Relaxed crystal structures

MgCoSi (Pnma), relaxed in r2SCAN:
{"group": "Pnma", "cell": {"a": 6.421, "b": 3.882, "c": 6.595}, "sites": [["Mg", "4c", -0.0042, 0.25, 0.6787], ["Co", "4c", 0.146, 0.25, 0.0524], ["Si", "4c", 0.7984, 0.25, 0.1222]]}

MgCoSi (Imma), relaxed in r2SCAN:
{"group": "Imma", "cell": {"a": 4.899, "b": 4.969, "c": 6.547}, "sites": [["Mg", "4e", 0, 0.25, 0.1347], ["Co", "4b", 0, 0, 0.5], ["Si", "4d", 0.25, 0.25, 0.75]]}

MgNiGe (Imma), relaxed in r2SCAN:
{"group": "Imma", "cell": {"a": 5.213, "b": 5.073, "c": 6.607}, "sites": [["Mg", "4e", 0, 0.25, 0.1373], ["Ni", "4b", 0, 0, 0.5], ["Ge", "4d", 0.25, 0.25, 0.75]]}

MgCoSi (Cmcm), relaxed in r2SCAN:
{"group": "Cmcm", "cell": {"a": 5.054, "b": 8.06, "c": 7.704}, "sites": [["Mg", "8f", 0, 0.3369, 0.0698], ["Co", "8g", 0.2462, 0.0713, 0.25], ["Si", "4a", 0, 0, 0], ["Si", "4c", 0, 0.8064, 0.25]]}
